Relaxed structures: Imma NiFe2O4(010) [spinel (110)] on Pm-3m BaSnO3(110)

1 cell of NiFe2O4(010) on 2 of BaSnO3(110), with [100] along [1-10]; the film is strained by +0.1% and −0.6% in the plane and −0.2% along its normal. The learned potential PET-MAD placed the film on the substrate, for up to three pairs of terminations. DFT then relaxed up to 6 Å on each side of the interface, with the rest of the substrate held and the rest of the film rigid, and the same atoms of each slab alone.

The interface (14 Ba, 32 Fe, 16 Ni, 106 O and 14 Sn atoms), relaxed in r2SCAN+rVV10:
182
Lattice="0 5.8312 0 -8.2465 0 0 0 0 57.6" pbc="T T F"
O -6.184 4.471 7
O -2.061 4.471 7
Ba -8.245 5.684 8.008
Ba -4.122 5.684 8.008
O -8.245 2.621 8.152
O -4.122 2.621 8.152
Sn -6.183 2.974 8.249
Sn -2.06 2.974 8.249
O -6.185 1.304 9.448
O -2.061 1.304 9.448
O -6.188 4.23 9.82
O -2.065 4.23 9.82
O -4.124 0.017 11.079
O -0.001 0.017 11.079
Ba -4.126 2.889 11.13
Ba -0.003 2.889 11.13
Sn -6.185 5.826 11.083
Sn -2.062 5.826 11.083
O -6.185 1.458 12.552
O -2.062 1.458 12.552
O -6.185 4.373 12.552
O -2.062 4.373 12.552
Ba -4.123 0 14.01
Ba 0 0 14.01
Sn -6.185 2.916 14.01
O -4.123 2.916 14.01
Sn -2.062 2.916 14.01
O 0 2.916 14.01
O -6.185 1.458 15.468
O -2.062 1.458 15.468
O -6.185 4.373 15.468
O -2.062 4.373 15.468
Sn -6.185 0 16.926
O -4.123 0 16.926
Sn -2.062 0 16.926
O 0 0 16.926
Ba -4.123 2.916 16.926
Ba 0 2.916 16.926
O -6.185 1.458 18.384
O -2.062 1.458 18.384
O -6.185 4.373 18.384
O -2.062 4.373 18.384
Ba -4.123 0 19.841
Ba 0 0 19.841
Sn -6.185 2.916 19.841
O -4.123 2.916 19.841
Sn -2.062 2.916 19.841
O 0 2.916 19.841
O -6.185 1.458 21.299
O -2.062 1.458 21.299
O -6.185 4.373 21.299
O -2.062 4.373 21.299
O -0.004 0.017 22.734
Ba -8.24 2.89 22.727
Ba -4.126 2.91 22.741
Sn -6.172 0.005 22.751
Sn -2.08 0.006 22.752
O -4.123 5.804 22.75
O -6.245 4.342 24.15
O -6.181 1.419 24.249
O -1.985 4.35 24.171
O -2.08 1.413 24.26
O -4.114 2.969 25.52
Ba -0.021 5.673 25.506
Sn -6.132 2.957 25.647
Sn -2.104 2.952 25.636
O 0 2.806 25.668
Ba -4.194 5.803 25.886
O -6.344 4.497 26.972
O -2.029 4.456 27.124
O -6.2 1.598 27.162
O -1.929 1.663 27.236
Ni -8.139 1.875 27.459
O -4.01 0.226 28.607
Fe -2.089 0.191 28.634
O -0.066 0.285 28.631
Fe -7.179 4.613 28.642
Fe -5.122 1.702 28.731
O -4.058 3.164 28.734
Fe -2.176 3.171 28.693
O -0.1 3.174 28.828
O -2.038 1.663 30.042
O -2.098 4.63 30.042
Ni -4.138 4.637 30.078
O -6.232 1.7 30.242
Ni -0.025 1.704 30.181
O -6.159 4.631 30.216
Fe -6.19 0.243 31.633
O -4.206 0.184 31.584
O -8.181 0.293 31.61
Fe -3.121 1.699 31.58
O -8.183 3.107 31.635
Fe -6.183 3.166 31.604
O -4.198 3.226 31.597
Fe -1.022 4.618 31.586
O -6.203 1.705 33.019
O -6.183 4.614 33.018
O -2.059 1.7 33.127
Ni -0.008 1.703 33.072
Ni -4.131 4.618 33.072
O -2.08 4.622 33.127
Fe -2.07 0.245 34.537
O -0.137 0.234 34.535
O -4.002 0.257 34.535
Fe -5.087 1.774 34.537
O -0.113 3.049 34.537
Fe -2.069 3.161 34.537
O -4.025 3.273 34.536
Fe -7.299 4.549 34.537
O -2.06 1.699 35.945
O -2.079 4.621 35.946
Ni -0.008 1.703 36
Ni -4.131 4.619 36
O -6.203 1.706 36.054
O -6.183 4.615 36.055
O -4.236 0.133 37.464
Fe -6.192 0.245 37.464
O -8.148 0.358 37.464
Fe -3.175 1.633 37.464
O -4.261 3.15 37.463
O -8.125 3.173 37.462
Fe -6.193 3.16 37.465
Fe -0.964 4.689 37.465
O -6.203 1.705 38.873
Ni -0.008 1.703 38.927
O -6.183 4.614 38.873
Ni -4.131 4.618 38.927
O -2.059 1.7 38.982
O -2.08 4.622 38.982
Fe -2.07 0.245 40.392
O -0.137 0.234 40.39
O -4.002 0.257 40.39
Fe -5.087 1.774 40.392
O -0.113 3.049 40.392
Fe -2.069 3.161 40.392
O -4.025 3.273 40.391
Fe -7.299 4.549 40.392
O -2.06 1.699 41.8
O -2.079 4.621 41.801
O -6.203 1.706 41.909
Ni -0.008 1.703 41.855
O -6.183 4.615 41.91
Ni -4.131 4.619 41.855
O -4.236 0.133 43.319
Fe -6.192 0.245 43.319
O -8.148 0.358 43.319
Fe -3.175 1.633 43.319
O -4.261 3.15 43.318
O -8.125 3.173 43.317
Fe -6.193 3.16 43.32
Fe -0.964 4.689 43.319
O -6.203 1.705 44.728
O -6.183 4.614 44.728
O -2.059 1.7 44.837
Ni -0.008 1.703 44.782
Ni -4.131 4.618 44.782
O -2.08 4.622 44.837
Fe -2.033 0.215 46.231
O -0.101 0.316 46.237
Fe -5.122 1.706 46.241
O -0.104 3.082 46.242
Fe -2.034 3.188 46.221
Fe -7.333 4.614 46.221
O -4.017 0.22 46.257
O -4.013 3.19 46.259
O -2.033 1.701 47.581
O -2.071 4.616 47.58
O -6.131 4.615 47.655
Ni -4.097 4.619 47.687
Ni -0.026 1.702 47.825
O -6.168 1.704 47.864
Fe -3.358 1.703 48.784
Fe -6.29 0.109 49.092
Fe -6.291 3.296 49.095
O -4.282 0.241 49.19
O -8.112 0.269 49.16
O -8.113 3.135 49.162
O -4.28 3.163 49.192
Fe -0.948 4.618 49.373
O -5.973 4.62 50.42
Ni -3.987 4.62 50.527
O -2.145 4.627 50.657

The strained slab of Imma NiFe2O4(010) [spinel (110)] alone (32 Fe, 16 Ni and 64 O atoms), relaxed in r2SCAN+rVV10:
112
Lattice="0 5.8312 0 -8.2465 0 0 0 0 38.4" pbc="T T F"
Ni -8.096 1.519 7.647
O -1.788 1.747 7.59
O -6.428 0.587 7.675
O -8.07 3.188 8.677
Fe -5.195 1.49 8.768
O -4.132 3.035 8.794
Fe -7.122 4.799 8.763
O -3.976 0.124 8.871
Fe -2.159 0.369 8.926
Fe -2.25 3.074 8.853
O -0.249 0.183 9.036
O -2.121 4.538 10.137
Ni -4.155 4.525 10.23
O -2.044 1.75 10.31
Ni -0.001 1.768 10.317
O -6.218 1.677 10.392
O -6.167 4.63 10.365
O -4.209 0.143 11.742
Fe -6.201 3.156 11.741
Fe -1.051 4.633 11.71
Fe -6.205 0.239 11.799
O -8.207 0.321 11.775
Fe -3.176 1.682 11.803
O -8.184 3.134 11.768
O -4.226 3.211 11.774
O -6.208 1.705 13.179
Ni -0.014 1.703 13.233
O -6.189 4.614 13.178
Ni -4.137 4.618 13.233
O -2.065 1.699 13.288
O -2.086 4.622 13.287
Fe -2.076 0.245 14.698
O -0.143 0.234 14.696
O -4.008 0.257 14.695
Fe -5.093 1.773 14.697
O -0.118 3.049 14.697
Fe -2.075 3.16 14.697
O -4.03 3.273 14.697
Fe -7.304 4.549 14.697
O -2.065 1.699 16.106
O -2.085 4.62 16.106
O -6.209 1.706 16.215
Ni -0.014 1.702 16.16
O -6.188 4.615 16.215
Ni -4.137 4.619 16.16
O -4.242 0.133 17.625
Fe -6.198 0.245 17.625
O -8.154 0.357 17.624
Fe -3.181 1.633 17.625
O -4.266 3.15 17.623
O -8.131 3.172 17.623
Fe -6.199 3.16 17.625
Fe -0.97 4.689 17.625
O -6.208 1.705 19.034
O -6.189 4.614 19.033
O -2.065 1.699 19.143
Ni -0.014 1.703 19.088
Ni -4.137 4.618 19.088
O -2.086 4.622 19.142
Fe -2.076 0.245 20.552
O -0.143 0.234 20.551
O -4.008 0.257 20.55
Fe -5.093 1.773 20.552
O -0.118 3.049 20.552
Fe -2.075 3.16 20.552
O -4.03 3.273 20.552
Fe -7.304 4.549 20.552
O -2.065 1.699 21.961
Ni -0.014 1.702 22.015
Ni -4.137 4.619 22.015
O -2.085 4.62 21.961
O -6.209 1.706 22.07
O -6.188 4.615 22.07
O -4.242 0.133 23.48
Fe -6.198 0.245 23.48
O -8.154 0.357 23.479
Fe -3.181 1.633 23.48
O -4.266 3.15 23.478
O -8.131 3.172 23.478
Fe -6.199 3.16 23.48
Fe -0.97 4.689 23.48
O -6.208 1.705 24.889
Ni -0.014 1.703 24.942
O -6.189 4.614 24.888
Ni -4.137 4.618 24.943
O -2.065 1.699 24.998
O -2.086 4.622 24.997
O -4.022 0.22 26.417
Fe -2.039 0.215 26.391
O -0.106 0.316 26.397
Fe -5.128 1.706 26.401
O -0.109 3.082 26.403
O -4.019 3.19 26.419
Fe -2.039 3.188 26.381
Fe -7.338 4.613 26.381
O -2.038 1.701 27.741
O -2.076 4.616 27.741
O -6.137 4.615 27.815
Ni -4.102 4.618 27.847
O -6.174 1.704 28.025
Ni -0.032 1.702 27.985
Fe -3.363 1.703 28.945
Fe -6.296 0.109 29.252
O -8.118 0.269 29.32
O -8.119 3.135 29.323
Fe -6.297 3.296 29.256
O -4.287 0.241 29.351
O -4.286 3.163 29.352
Fe -0.954 4.618 29.534
O -5.979 4.62 30.581
Ni -3.993 4.619 30.688
O -2.151 4.627 30.818
